Relaxed structures from a DFT study of an adlayer of CH3C on Si-terminated PtSi(011) (axes b < a < c)

They can include metastable forms and reference structures, such as a clean host or a free molecule. Learned potentials proposed many of the starting structures, and made any amorphous part.

A slab (C24H36Pt48Si48), relaxed in rev-vdW-DF2 with the first 48 atoms held:
156
Lattice="13.2958 0 0 -5.9615 11.8844 0 0 0 25" pbc="T T F"
Si 6.135 1.099 6
Si 12.101 1.52 6
Si 1.321 4.07 6
Si 7.286 4.491 6
Si -3.494 7.041 6
Si 2.472 7.462 6
Si 4.988 10.012 6
Si -2.342 10.433 6
Pt 3.877 0.831 6.859
Pt 8.06 2.352 6.859
Pt -0.938 3.802 6.859
Pt 3.245 5.323 6.859
Pt 7.544 6.773 6.859
Pt -1.569 8.294 6.859
Pt 2.729 9.744 6.859
Pt 6.912 11.265 6.859
Pt 10.164 0.376 7.21
Pt 1.167 1.826 7.21
Pt 5.35 3.347 7.21
Pt 9.648 4.797 7.21
Pt 0.535 6.318 7.21
Pt 4.834 7.768 7.21
Pt -4.279 9.289 7.21
Pt 0.019 10.739 7.21
Si 7.906 0.108 8.069
Si 10.422 2.658 8.069
Si 3.091 3.079 8.069
Si 5.607 5.629 8.069
Si -1.723 6.051 8.069
Si 0.793 8.601 8.069
Si 6.758 9.022 8.069
Si -4.021 11.572 8.069
Si 4.608 0.151 9.099
Si 7.124 2.701 9.099
Si -0.206 3.122 9.099
Si 2.31 5.672 9.099
Si 8.275 6.093 9.099
Si -2.505 8.643 9.099
Si 3.461 9.065 9.099
Si 5.977 11.615 9.099
Pt 0.567 0.984 9.958
Pt 4.866 2.433 9.958
Pt 9.049 3.955 9.958
Pt 0.051 5.405 9.958
Pt 4.234 6.926 9.958
Pt 8.533 8.376 9.958
Pt -0.58 9.897 9.958
Pt 3.719 11.347 9.958
Pt 11.196 1.978 10.185
Pt 6.318 4.883 10.227
Pt 1.536 7.92 10.226
Pt 5.818 9.416 10.203
Pt -3.307 10.849 10.197
Pt 6.942 0.424 10.277
Pt 2.177 3.495 10.286
Pt -2.681 6.39 10.267
Si 2.873 1.261 10.989
Si 8.893 1.746 11.049
Si 6.535 7.198 10.973
Si -1.941 4.238 11.052
Si -0.762 7.719 11.091
Si 1.723 10.158 11.205
Si 7.676 10.719 11.23
Si 4.107 4.735 11.254
Si 5.384 1.476 12.214
Si 0.547 4.465 12.192
Si 9.018 7.332 12.231
Si 4.207 10.371 12.29
Pt 1.27 2.168 12.608
Pt 10.51 0.729 12.652
Pt 5.1 8.233 12.652
Pt 9.834 5.171 12.781
Pt -4.079 9.572 12.78
Pt 0.114 11.105 12.77
Pt 0.824 6.746 12.888
Pt 3.422 0.292 13.05
Pt 7.031 6.096 13.01
Pt 7.725 1.604 13.063
Pt -1.354 3.256 13.115
Pt 5.609 3.666 13.12
Pt -1.901 7.634 13.138
Pt 2.756 4.604 13.254
Si 3.166 7.112 13.448
Si 7.985 3.866 13.538
Pt 2.268 9.312 13.471
Pt 6.691 10.582 13.495
Si 12.656 1.093 13.59
Si -1.891 9.987 13.588
Si -0.936 5.866 14.536
Si 6.653 7.965 14.459
Si 0.134 8.441 14.55
C 8.005 9.216 14.485
Si 9.275 0.47 14.634
Si 1.73 0.877 14.581
Si 3.793 3.027 14.734
C -0.471 10.197 14.725
C 9.187 4.411 14.817
C 3.522 5.97 14.831
C 0.052 0.194 15.049
Si 5.339 5.574 14.992
C 2.945 10.565 14.973
Si 10.545 3.184 15.064
C -1.157 4.131 15.228
C 5.303 3.787 15.491
C 2.918 1.728 15.661
H 0.978 3.876 15.655
H 8.343 6.236 15.663
C -0.59 7.205 15.72
H 5.185 0.151 15.803
H -3.753 8.557 15.807
C -4.52 9.353 15.78
C 9.908 1.631 15.884
C 9.078 5.453 15.903
C 6.112 6.992 15.886
H -3.989 10.317 15.879
C -0.251 11.075 15.917
H 1.702 6.217 16.016
C -0.007 3.695 16.113
H 10.048 5.939 16.1
H 4.194 9.212 16.052
H 0.825 11.293 16.06
H 7.308 3.369 16.244
C 2.779 6.027 16.155
H 6.217 1.976 16.312
C 3.358 9.917 16.256
H -0.059 2.623 16.357
C 6.26 3.073 16.407
H 5.746 11.705 16.403
C 6.836 11.848 16.434
H 2.887 5.096 16.741
H 8.142 9.212 16.672
H 2.55 9.293 16.681
H 3.182 6.853 16.769
H -0.624 10.588 16.838
H 8.756 4.98 16.853
H 7.287 10.979 16.933
H 3.701 10.628 17.027
H -0.306 0.832 17.091
C 3.093 1.5 17.142
H -0.036 4.254 17.067
C -0.925 7.345 17.173
H 3.089 0.424 17.392
C 9.656 1.615 17.371
C 6.327 7.125 17.364
H -1.522 8.251 17.381
H 4.023 1.93 17.543
H 6.014 3.332 17.455
H -1.483 6.478 17.565
H 8.946 0.829 17.677
H 2.255 1.952 17.705
H 9.253 2.576 17.743
H 7.334 6.785 17.679
H 6.237 8.174 17.697
H -0.002 7.439 17.777
H 10.594 1.445 17.936
H 5.601 6.531 17.945

A slab (C24H36Pt48Si48), relaxed in rev-vdW-DF2 with the first 48 atoms held:
156
Lattice="13.2958 0 0 -5.9615 11.8844 0 0 0 25" pbc="T T F"
Si 6.135 1.099 6
Si 12.101 1.52 6
Si 1.321 4.07 6
Si 7.286 4.491 6
Si -3.494 7.041 6
Si 2.472 7.462 6
Si 4.988 10.012 6
Si -2.342 10.433 6
Pt 3.877 0.831 6.859
Pt 8.06 2.352 6.859
Pt -0.938 3.802 6.859
Pt 3.245 5.323 6.859
Pt 7.544 6.773 6.859
Pt -1.569 8.294 6.859
Pt 2.729 9.744 6.859
Pt 6.912 11.265 6.859
Pt 10.164 0.376 7.21
Pt 1.167 1.826 7.21
Pt 5.35 3.347 7.21
Pt 9.648 4.797 7.21
Pt 0.535 6.318 7.21
Pt 4.834 7.768 7.21
Pt -4.279 9.289 7.21
Pt 0.019 10.739 7.21
Si 7.906 0.108 8.069
Si 10.422 2.658 8.069
Si 3.091 3.079 8.069
Si 5.607 5.629 8.069
Si -1.723 6.051 8.069
Si 0.793 8.601 8.069
Si 6.758 9.022 8.069
Si -4.021 11.572 8.069
Si 4.608 0.151 9.099
Si 7.124 2.701 9.099
Si -0.206 3.122 9.099
Si 2.31 5.672 9.099
Si 8.275 6.093 9.099
Si -2.505 8.643 9.099
Si 3.461 9.065 9.099
Si 5.977 11.615 9.099
Pt 0.567 0.984 9.958
Pt 4.866 2.433 9.958
Pt 9.049 3.955 9.958
Pt 0.051 5.405 9.958
Pt 4.234 6.926 9.958
Pt 8.533 8.376 9.958
Pt -0.58 9.897 9.958
Pt 3.719 11.347 9.958
Pt 11.204 1.967 10.197
Pt 6.339 4.893 10.21
Pt 1.526 7.904 10.22
Pt 5.812 9.428 10.185
Pt -3.318 10.857 10.217
Pt 6.927 0.403 10.319
Pt 2.177 3.468 10.29
Pt -2.687 6.402 10.268
Si 6.541 7.208 10.942
Si 8.927 1.733 10.993
Si 2.89 1.23 11.054
Si -1.977 4.247 11.055
Si -0.752 7.718 11.072
Si 4.087 4.751 11.209
Si 1.651 10.15 11.198
Si 7.659 10.717 11.238
Si 0.488 4.455 12.189
Si 9.05 7.418 12.233
Si 5.464 1.435 12.251
Si 4.031 10.305 12.345
Pt 1.264 2.139 12.645
Pt 5.143 8.266 12.634
Pt 10.452 0.649 12.678
Pt 5.676 3.742 12.879
Pt 9.992 5.309 12.897
Pt 0.711 6.736 12.903
Pt -4.074 9.65 12.862
Pt 7.737 1.68 12.958
Pt 7.12 6.144 12.951
Pt -1.374 3.184 13.076
Pt -1.889 7.8 13.094
Pt 3.518 0.482 13.233
Pt 2.687 4.609 13.158
Si 3.13 7.136 13.239
Si 8.078 3.936 13.396
Pt 2.001 9.265 13.429
Si 12.622 1.027 13.545
Pt 6.664 10.533 13.512
Si -1.868 10.118 13.664
Pt 0.232 11.424 13.809
Si 3.649 2.867 14.5
Si -1.141 5.78 14.454
Si 6.658 7.919 14.457
C 7.988 9.194 14.536
Si 9.088 0.49 14.58
C 3.506 5.985 14.638
Si 1.62 0.857 14.666
Si -0.054 8.407 14.703
C 9.188 4.378 14.791
Si 5.288 5.458 14.792
C 2.055 10.858 14.841
Si 10.497 3.089 15.021
C -0.056 0.162 15.059
C 5.226 3.626 15.152
C -1.212 4.038 15.196
C -0.795 10.077 15.167
C 2.708 1.854 15.716
H 0.921 3.973 15.666
H 8.388 6.179 15.711
C -0.682 7.013 15.728
C 9.777 1.585 15.85
C 6.143 6.774 15.776
H 6.09 1.766 15.908
H 1.713 6.234 15.855
H -3.794 8.599 15.913
C -4.585 9.37 15.851
H 7.208 3.141 15.955
C 9.027 5.319 15.957
C 2.799 6.094 15.979
H -4.088 10.35 15.957
C 6.149 2.859 16.066
C -0.051 3.664 16.082
H 0.005 2.581 16.263
H 9.999 5.702 16.311
C 2.081 10.357 16.277
H 5.577 11.704 16.345
H -1.745 11.555 16.409
C 6.667 11.833 16.421
H 3.183 6.969 16.538
H 1.391 9.523 16.485
H 3.098 9.99 16.51
C -1.161 10.627 16.519
H 2.958 5.199 16.609
H 8.05 9.223 16.722
H 8.553 4.797 16.811
H 7.086 10.959 16.941
H 1.852 11.162 16.998
H 12.803 0.818 17.081
H 5.866 3.066 17.117
H -0.162 4.155 17.067
H -1.791 9.905 17.07
C 2.897 1.841 17.204
C -0.85 6.938 17.215
H -0.291 10.85 17.155
C 9.562 1.618 17.343
C 6.359 6.767 17.26
H 3.953 1.906 17.511
H -1.465 6.079 17.531
H 8.85 2.412 17.643
H 2.389 2.722 17.645
H 7.302 7.244 17.577
H -1.304 7.85 17.64
H 9.167 0.672 17.742
H 2.457 0.95 17.681
H 6.339 5.75 17.685
H 0.134 6.829 17.712
H 5.541 7.327 17.755
H 10.501 1.831 17.887

A slab (C24H36Pt48Si48), relaxed in rev-vdW-DF2 with the first 48 atoms held:
156
Lattice="13.2958 0 0 -5.9615 11.8844 0 0 0 25" pbc="T T F"
Si 6.135 1.099 6
Si 12.101 1.52 6
Si 1.321 4.07 6
Si 7.286 4.491 6
Si -3.494 7.041 6
Si 2.472 7.462 6
Si 4.988 10.012 6
Si -2.342 10.433 6
Pt 3.877 0.831 6.859
Pt 8.06 2.352 6.859
Pt -0.938 3.802 6.859
Pt 3.245 5.323 6.859
Pt 7.544 6.773 6.859
Pt -1.569 8.294 6.859
Pt 2.729 9.744 6.859
Pt 6.912 11.265 6.859
Pt 10.164 0.376 7.21
Pt 1.167 1.826 7.21
Pt 5.35 3.347 7.21
Pt 9.648 4.797 7.21
Pt 0.535 6.318 7.21
Pt 4.834 7.768 7.21
Pt -4.279 9.289 7.21
Pt 0.019 10.739 7.21
Si 7.906 0.108 8.069
Si 10.422 2.658 8.069
Si 3.091 3.079 8.069
Si 5.607 5.629 8.069
Si -1.723 6.051 8.069
Si 0.793 8.601 8.069
Si 6.758 9.022 8.069
Si -4.021 11.572 8.069
Si 4.608 0.151 9.099
Si 7.124 2.701 9.099
Si -0.206 3.122 9.099
Si 2.31 5.672 9.099
Si 8.275 6.093 9.099
Si -2.505 8.643 9.099
Si 3.461 9.065 9.099
Si 5.977 11.615 9.099
Pt 0.567 0.984 9.958
Pt 4.866 2.433 9.958
Pt 9.049 3.955 9.958
Pt 0.051 5.405 9.958
Pt 4.234 6.926 9.958
Pt 8.533 8.376 9.958
Pt -0.58 9.897 9.958
Pt 3.719 11.347 9.958
Pt 11.163 1.942 10.188
Pt 2.163 3.478 10.23
Pt 6.322 4.909 10.199
Pt 1.584 7.927 10.199
Pt -3.306 10.836 10.232
Pt 6.902 0.442 10.275
Pt -2.71 6.344 10.312
Pt 5.842 9.44 10.256
Si 2.868 1.249 11.014
Si 6.54 7.194 11.006
Si -0.711 7.666 10.961
Si 8.909 1.764 11.068
Si -1.961 4.196 11.122
Si 1.621 10.221 11.082
Si 4.038 4.752 11.227
Si 7.76 10.703 11.201
Si 8.963 7.362 12.24
Si 4.201 10.543 12.23
Si 5.314 1.293 12.286
Si 0.676 4.555 12.327
Pt 4.962 8.134 12.58
Pt 1.421 2.266 12.673
Pt 5.505 3.578 12.824
Pt 0.788 6.892 12.796
Pt -1.973 7.589 12.879
Pt 10.429 1.014 12.978
Pt 7.569 1.562 12.951
Pt 7.099 6.076 13.03
Pt 3.397 0.109 13.068
Pt 9.884 5.207 13.092
Pt 2.373 9.293 13.079
Pt -4.102 9.584 13.06
Pt -1.223 3.406 13.225
Pt 6.409 10.541 13.16
Si -0.483 1.087 13.419
Pt 2.956 4.601 13.45
Si 3.044 7.015 13.391
Si 7.807 3.839 13.463
Si -1.727 9.815 13.508
Pt 0.318 11.071 13.643
Si 2.955 1.974 14.492
C 4.277 3.254 14.512
Si 5.371 6.726 14.525
Si 8.785 0.341 14.593
Si 7.296 8.902 14.642
Si -0.34 7.841 14.653
C 2.149 10.526 14.698
C 9.033 4.038 14.805
Si -1.61 5.197 14.793
C 7.163 11.845 14.828
C 3.644 6.125 14.903
C -0.638 9.664 15.014
Si -4.325 11.396 14.992
Si 10.234 2.625 15.066
C -4.463 9.588 15.41
C -1.546 3.526 15.583
C 6.363 7.723 15.664
C 4.994 3.478 15.825
H 8.049 5.69 15.826
C -0.884 6.533 15.772
C 2.495 0.888 15.882
H 5.561 4.423 15.867
H 5.289 11.73 15.92
C 9.367 1.29 16
H 5.727 2.659 15.957
C 2.281 9.804 16.02
H 0.178 2.301 16.14
C 8.694 4.83 16.058
H 1.867 6.122 16.134
H -2.598 8.678 16.072
H 1.637 8.914 16.115
H 3.329 9.462 16.113
C 6.372 11.678 16.111
C 2.965 6.09 16.248
H 9.277 7.66 16.316
C -3.665 8.704 16.324
C -0.785 10.312 16.376
H -1.697 10.925 16.415
C -0.384 3.186 16.483
H 0.346 4.013 16.535
H 9.589 5.204 16.588
H 6.583 10.713 16.605
H 0.051 10.991 16.608
H 4.313 3.448 16.693
H 12.574 0.59 16.836
H 8.149 4.175 16.765
H 3.214 5.189 16.832
H 3.266 6.961 16.859
H 2.083 10.462 16.884
C 6.479 7.645 17.163
H -0.833 9.567 17.188
C 2.855 0.967 17.34
C -0.978 6.538 17.279
H -3.742 9.081 17.362
C 9.335 1.117 17.489
H 3.919 1.203 17.52
H -0.732 2.978 17.512
H 7.009 6.731 17.49
H 5.485 7.614 17.641
H 7.029 8.499 17.589
H -1.291 5.563 17.683
H 0.002 6.78 17.731
H -1.691 7.291 17.659
H 10.1 0.399 17.845
H 8.361 0.73 17.835
H 2.274 1.776 17.825
H 2.625 0.038 17.886
H 9.525 2.064 18.022

A slab (C26H39Pt48Si48), relaxed in rev-vdW-DF2 with the first 48 atoms held:
161
Lattice="13.2958 0 0 -5.9615 11.8844 0 0 0 25" pbc="T T F"
Si 6.135 1.099 6
Si 12.101 1.52 6
Si 1.321 4.07 6
Si 7.286 4.491 6
Si -3.494 7.041 6
Si 2.472 7.462 6
Si 4.988 10.012 6
Si -2.342 10.433 6
Pt 3.877 0.831 6.859
Pt 8.06 2.352 6.859
Pt -0.938 3.802 6.859
Pt 3.245 5.323 6.859
Pt 7.544 6.773 6.859
Pt -1.569 8.294 6.859
Pt 2.729 9.744 6.859
Pt 6.912 11.265 6.859
Pt 10.164 0.376 7.21
Pt 1.167 1.826 7.21
Pt 5.35 3.347 7.21
Pt 9.648 4.797 7.21
Pt 0.535 6.318 7.21
Pt 4.834 7.768 7.21
Pt -4.279 9.289 7.21
Pt 0.019 10.739 7.21
Si 7.906 0.108 8.069
Si 10.422 2.658 8.069
Si 3.091 3.079 8.069
Si 5.607 5.629 8.069
Si -1.723 6.051 8.069
Si 0.793 8.601 8.069
Si 6.758 9.022 8.069
Si -4.021 11.572 8.069
Si 4.608 0.151 9.099
Si 7.124 2.701 9.099
Si -0.206 3.122 9.099
Si 2.31 5.672 9.099
Si 8.275 6.093 9.099
Si -2.505 8.643 9.099
Si 3.461 9.065 9.099
Si 5.977 11.615 9.099
Pt 0.567 0.984 9.958
Pt 4.866 2.433 9.958
Pt 9.049 3.955 9.958
Pt 0.051 5.405 9.958
Pt 4.234 6.926 9.958
Pt 8.533 8.376 9.958
Pt -0.58 9.897 9.958
Pt 3.719 11.347 9.958
Pt 11.213 1.976 10.176
Pt 6.329 4.896 10.215
Pt -2.694 6.399 10.232
Pt 1.53 7.912 10.216
Pt -3.309 10.847 10.201
Pt 6.937 0.4 10.319
Pt 2.185 3.479 10.3
Pt 5.794 9.413 10.27
Si 2.904 1.232 11.008
Si 8.919 1.744 10.977
Si -1.939 4.253 11.028
Si 6.486 7.229 10.998
Si -0.747 7.719 11.114
Si 4.084 4.759 11.214
Si 1.68 10.164 11.238
Si 7.705 10.688 11.232
Si 5.372 1.358 12.246
Si 0.562 4.458 12.191
Si 8.944 7.339 12.223
Si 4.283 10.391 12.257
Pt 10.499 0.764 12.641
Pt 1.295 2.089 12.593
Pt 9.78 5.16 12.693
Pt 4.86 8.135 12.728
Pt 7.685 1.676 12.919
Pt -4.091 9.555 12.871
Pt 5.551 3.633 12.963
Pt 6.927 6.078 12.984
Pt 0.733 6.801 12.986
Pt 3.483 0.128 13.052
Pt -1.333 3.241 13.064
Pt -2.009 7.538 13.075
Pt 2.74 4.554 13.209
Si 7.939 3.899 13.479
Pt 2.394 9.554 13.451
Si -1.755 9.813 13.535
Pt 6.634 10.565 13.459
Si 12.653 1.084 13.576
Pt 0.248 11.295 13.584
Si 2.952 7.193 14.01
Si 6.508 7.898 14.45
Si 1.732 0.747 14.543
C 7.872 9.154 14.477
Si 9.189 0.704 14.56
Si 3.792 2.871 14.585
Si -0.939 5.925 14.61
C 9.15 4.454 14.744
C 1.994 11.211 14.805
C 3.511 5.673 14.893
C 0.014 0.133 15.018
Si 10.517 3.241 14.98
Si 5.348 5.407 14.953
C -0.636 9.856 15.01
C -1.172 4.135 15.13
Si 0.442 8.283 15.069
C 5.343 3.585 15.33
C 2.282 8.366 15.321
C 2.829 1.723 15.617
H 0.912 3.642 15.58
H 8.383 6.315 15.572
C 9.043 5.48 15.843
H -3.92 8.48 15.833
C 8.605 9.272 15.795
C 9.865 1.752 15.85
C 6.103 6.828 15.87
H -4.168 10.234 15.921
H 6.147 1.684 15.998
C -0.087 3.597 16.039
C -0.524 7.005 15.98
H 7.329 3.012 16.066
H 10.029 5.892 16.119
H -1.889 11.271 16.077
C 6.262 2.764 16.186
C 2.825 5.433 16.24
H 1.761 5.717 16.209
H -0.276 2.547 16.307
H 3.813 9.566 16.337
C -1.28 10.378 16.287
C 1.743 11.12 16.302
H 5.67 11.832 16.361
C 6.771 11.817 16.396
C 3.214 8.653 16.487
H 7.095 0.096 16.62
H 2.884 4.382 16.566
H 3.953 7.844 16.587
H 1.231 10.213 16.632
H 7.947 9.118 16.667
H -1.956 9.602 16.689
H 8.617 5.011 16.752
H 7.092 10.877 16.864
H 2.686 11.178 16.866
H -0.049 4.176 16.98
H 3.303 6.035 17.032
H -0.246 0.742 17.08
C 2.947 1.655 17.118
H -0.577 10.634 17.092
H 6.008 2.949 17.249
C 9.663 1.84 17.346
C 6.404 6.915 17.338
H 2.771 0.636 17.5
H 3.927 1.987 17.494
C -0.72 6.864 17.455
H 2.687 8.748 17.451
H 2.183 2.3 17.595
H 7.486 6.934 17.562
H 8.751 1.335 17.7
H 9.608 2.888 17.694
H -1.378 6.02 17.72
H 5.988 7.846 17.768
H 10.513 1.39 17.895
H 5.974 6.073 17.906
H -1.144 7.777 17.914
H 0.248 6.694 17.969

A slab (C26H39Pt48Si48), relaxed in rev-vdW-DF2 with the first 48 atoms held:
161
Lattice="13.2958 0 0 -5.9615 11.8844 0 0 0 25" pbc="T T F"
Si 6.135 1.099 6
Si 12.101 1.52 6
Si 1.321 4.07 6
Si 7.286 4.491 6
Si -3.494 7.041 6
Si 2.472 7.462 6
Si 4.988 10.012 6
Si -2.342 10.433 6
Pt 3.877 0.831 6.859
Pt 8.06 2.352 6.859
Pt -0.938 3.802 6.859
Pt 3.245 5.323 6.859
Pt 7.544 6.773 6.859
Pt -1.569 8.294 6.859
Pt 2.729 9.744 6.859
Pt 6.912 11.265 6.859
Pt 10.164 0.376 7.21
Pt 1.167 1.826 7.21
Pt 5.35 3.347 7.21
Pt 9.648 4.797 7.21
Pt 0.535 6.318 7.21
Pt 4.834 7.768 7.21
Pt -4.279 9.289 7.21
Pt 0.019 10.739 7.21
Si 7.906 0.108 8.069
Si 10.422 2.658 8.069
Si 3.091 3.079 8.069
Si 5.607 5.629 8.069
Si -1.723 6.051 8.069
Si 0.793 8.601 8.069
Si 6.758 9.022 8.069
Si -4.021 11.572 8.069
Si 4.608 0.151 9.099
Si 7.124 2.701 9.099
Si -0.206 3.122 9.099
Si 2.31 5.672 9.099
Si 8.275 6.093 9.099
Si -2.505 8.643 9.099
Si 3.461 9.065 9.099
Si 5.977 11.615 9.099
Pt 0.567 0.984 9.958
Pt 4.866 2.433 9.958
Pt 9.049 3.955 9.958
Pt 0.051 5.405 9.958
Pt 4.234 6.926 9.958
Pt 8.533 8.376 9.958
Pt -0.58 9.897 9.958
Pt 3.719 11.347 9.958
Pt 11.213 1.976 10.176
Pt 6.33 4.896 10.215
Pt -2.694 6.399 10.232
Pt 1.529 7.912 10.216
Pt -3.309 10.848 10.201
Pt 6.937 0.4 10.319
Pt 2.185 3.478 10.3
Pt 5.794 9.413 10.27
Si 2.904 1.232 11.009
Si 8.919 1.744 10.976
Si -1.94 4.253 11.027
Si 6.486 7.229 10.998
Si -0.747 7.719 11.114
Si 4.084 4.759 11.213
Si 1.68 10.163 11.238
Si 7.705 10.687 11.232
Si 5.374 1.357 12.245
Si 0.561 4.458 12.19
Si 8.945 7.341 12.223
Si 4.283 10.389 12.257
Pt 10.498 0.762 12.64
Pt 1.293 2.087 12.593
Pt 9.781 5.16 12.693
Pt 4.86 8.133 12.729
Pt 7.686 1.674 12.918
Pt -4.091 9.556 12.873
Pt 5.552 3.634 12.959
Pt 6.93 6.077 12.982
Pt 0.733 6.801 12.985
Pt 3.483 0.132 13.056
Pt -1.333 3.24 13.063
Pt -2.008 7.539 13.076
Pt 2.739 4.551 13.208
Si 7.941 3.898 13.477
Pt 2.394 9.552 13.45
Si -1.755 9.815 13.537
Pt 6.632 10.563 13.459
Si 12.651 1.082 13.576
Pt 0.248 11.295 13.587
Si 2.952 7.191 14.009
Si 1.728 0.744 14.544
Si 6.508 7.895 14.45
C 7.87 9.153 14.478
Si 9.189 0.702 14.56
Si 3.788 2.865 14.579
Si -0.94 5.924 14.609
C 9.151 4.453 14.743
C 1.994 11.21 14.806
Si 5.347 5.401 14.948
C 3.51 5.67 14.891
C 0.009 0.131 15.019
Si 10.518 3.239 14.979
C -0.636 9.855 15.012
C -1.172 4.134 15.13
Si 0.441 8.282 15.068
C 5.34 3.578 15.322
C 2.281 8.364 15.32
C 2.824 1.721 15.618
H 0.913 3.643 15.579
H 8.388 6.314 15.573
C 9.866 1.75 15.85
C 9.044 5.476 15.844
H -3.923 8.479 15.836
C 8.603 9.272 15.796
C 6.107 6.817 15.867
H -4.171 10.234 15.922
H 6.141 1.676 15.987
C -0.085 3.596 16.038
C -0.525 7.003 15.979
H 7.325 3.002 16.061
H 10.031 5.885 16.123
H -1.888 11.27 16.082
C 6.258 2.755 16.179
C 2.827 5.43 16.239
H 1.764 5.717 16.211
H -0.273 2.546 16.305
H 3.814 9.563 16.336
C -1.28 10.375 16.289
C 1.745 11.118 16.303
H 5.665 11.822 16.358
C 6.765 11.815 16.396
C 3.215 8.65 16.485
H 7.096 0.094 16.622
H 2.885 4.378 16.563
H 3.954 7.841 16.582
H 1.233 10.211 16.633
H 7.944 9.12 16.668
H -1.956 9.599 16.69
H 8.614 5.007 16.75
H 7.092 10.878 16.867
H 2.688 11.176 16.867
H -0.048 4.174 16.979
H 3.308 6.03 17.031
H -0.259 0.743 17.079
C 2.944 1.654 17.118
H -0.577 10.629 17.096
H 6.002 2.938 17.241
C 9.662 1.838 17.345
C 6.412 6.895 17.335
H 2.69 8.743 17.45
H 2.765 0.635 17.501
H 3.925 1.984 17.494
C -0.721 6.863 17.455
H 2.182 2.301 17.595
H 7.493 6.962 17.555
H 8.742 1.347 17.697
H 9.624 2.886 17.696
H -1.379 6.018 17.719
H 5.954 7.798 17.781
H 10.504 1.373 17.895
H 6.023 6.026 17.891
H -1.147 7.775 17.913
H 0.247 6.693 17.968

A slab (C26H39Pt48Si48), relaxed in rev-vdW-DF2 with the first 48 atoms held:
161
Lattice="13.2958 0 0 -5.9615 11.8844 0 0 0 25" pbc="T T F"
Si 6.135 1.099 6
Si 12.101 1.52 6
Si 1.321 4.07 6
Si 7.286 4.491 6
Si -3.494 7.041 6
Si 2.472 7.462 6
Si 4.988 10.012 6
Si -2.342 10.433 6
Pt 3.877 0.831 6.859
Pt 8.06 2.352 6.859
Pt -0.938 3.802 6.859
Pt 3.245 5.323 6.859
Pt 7.544 6.773 6.859
Pt -1.569 8.294 6.859
Pt 2.729 9.744 6.859
Pt 6.912 11.265 6.859
Pt 10.164 0.376 7.21
Pt 1.167 1.826 7.21
Pt 5.35 3.347 7.21
Pt 9.648 4.797 7.21
Pt 0.535 6.318 7.21
Pt 4.834 7.768 7.21
Pt -4.279 9.289 7.21
Pt 0.019 10.739 7.21
Si 7.906 0.108 8.069
Si 10.422 2.658 8.069
Si 3.091 3.079 8.069
Si 5.607 5.629 8.069
Si -1.723 6.051 8.069
Si 0.793 8.601 8.069
Si 6.758 9.022 8.069
Si -4.021 11.572 8.069
Si 4.608 0.151 9.099
Si 7.124 2.701 9.099
Si -0.206 3.122 9.099
Si 2.31 5.672 9.099
Si 8.275 6.093 9.099
Si -2.505 8.643 9.099
Si 3.461 9.065 9.099
Si 5.977 11.615 9.099
Pt 0.567 0.984 9.958
Pt 4.866 2.433 9.958
Pt 9.049 3.955 9.958
Pt 0.051 5.405 9.958
Pt 4.234 6.926 9.958
Pt 8.533 8.376 9.958
Pt -0.58 9.897 9.958
Pt 3.719 11.347 9.958
Pt 11.192 1.945 10.211
Pt 6.335 4.877 10.195
Pt 1.532 7.911 10.233
Pt 5.794 9.43 10.181
Pt -3.312 10.863 10.212
Pt 6.943 0.371 10.324
Pt 2.164 3.475 10.306
Pt -2.664 6.407 10.268
Si 6.549 7.21 10.885
Si 2.869 1.246 11.034
Si 8.926 1.708 10.996
Si -1.946 4.233 11.019
Si -0.74 7.74 11.104
Si 4.084 4.753 11.211
Si 7.63 10.724 11.211
Si 1.788 10.133 11.283
Si 5.404 1.443 12.231
Si 0.49 4.46 12.198
Si 9.094 7.365 12.189
Pt 1.198 2.113 12.637
Pt 5.145 8.127 12.6
Pt 10.367 0.567 12.735
Si 3.969 10.193 12.723
Pt 9.954 5.216 12.805
Pt 7.191 6.068 12.828
Pt -4.105 9.611 12.769
Pt 7.67 1.618 12.933
Pt 5.65 3.763 12.9
Pt 0.748 6.742 12.936
Pt -1.385 3.169 13.052
Pt -1.9 7.769 13.133
Pt 3.428 0.532 13.226
Pt 2.686 4.61 13.177
Si 8.05 3.856 13.407
Pt 6.655 10.518 13.47
Si 12.543 1.007 13.566
Si 3.032 7.27 13.572
Si -2.021 10.136 13.696
Pt 1.632 9.407 13.785
Pt -0.009 11.513 13.922
C 3.715 8.978 14.176
Si 6.78 7.755 14.36
Si 3.608 2.815 14.486
Si -1.045 5.831 14.494
C 7.955 9.166 14.467
Si 8.99 0.588 14.667
Si 1.544 0.876 14.679
C 3.44 5.907 14.749
C 9.183 4.378 14.75
Si 5.236 5.385 14.793
Si -0.286 8.52 14.884
Si 10.507 3.119 14.997
C 13.185 0.136 15.069
C -1.201 4.065 15.149
C 1.752 11.143 15.051
C 5.183 3.56 15.16
C -1.132 10.13 15.312
H 0.915 3.845 15.646
C 4.11 9.182 15.622
C 2.592 1.91 15.733
H 8.431 6.205 15.66
C 6.214 6.665 15.695
C -0.733 7.025 15.835
C -4.649 9.346 15.796
H 4.303 10.245 15.838
H 6.054 1.711 15.917
C 9.778 1.663 15.889
C 9.059 5.336 15.904
H -3.834 8.601 15.875
H 5.014 8.618 15.887
H -4.198 10.341 15.922
H 7.164 3.093 15.982
H 1.688 6.079 16.043
C 6.105 2.803 16.08
C -0.082 3.65 16.069
C 2.765 5.853 16.115
H 10.045 5.702 16.234
H -0.127 2.579 16.319
H 3.309 8.833 16.293
H -2.273 11.57 16.435
H 5.537 11.838 16.402
C 6.636 11.812 16.439
C 1.588 10.922 16.545
H 2.88 4.87 16.604
H 7.968 9.171 16.649
C -1.622 10.7 16.611
H 8.586 4.836 16.771
H 3.213 6.606 16.79
H 0.961 10.054 16.797
H 6.949 10.863 16.9
H -0.153 4.21 17.02
H 2.565 10.765 17.03
H 1.14 11.811 17.021
H 12.912 0.729 17.133
H 5.809 3.004 17.128
C 2.747 1.961 17.224
C 6.384 6.684 17.189
H -2.213 9.939 17.152
C -0.96 6.915 17.313
H -0.82 11.018 17.292
C 9.62 1.754 17.388
H 3.796 2.059 17.546
H 7.314 7.176 17.52
H 2.213 2.846 17.623
H 6.374 5.67 17.623
H -1.536 6.017 17.59
H 2.317 1.08 17.728
H 9.136 2.702 17.696
H 5.548 7.232 17.67
H -1.486 7.792 17.73
H 9.02 0.937 17.813
H 10.6 1.74 17.902
H 0.007 6.854 17.851
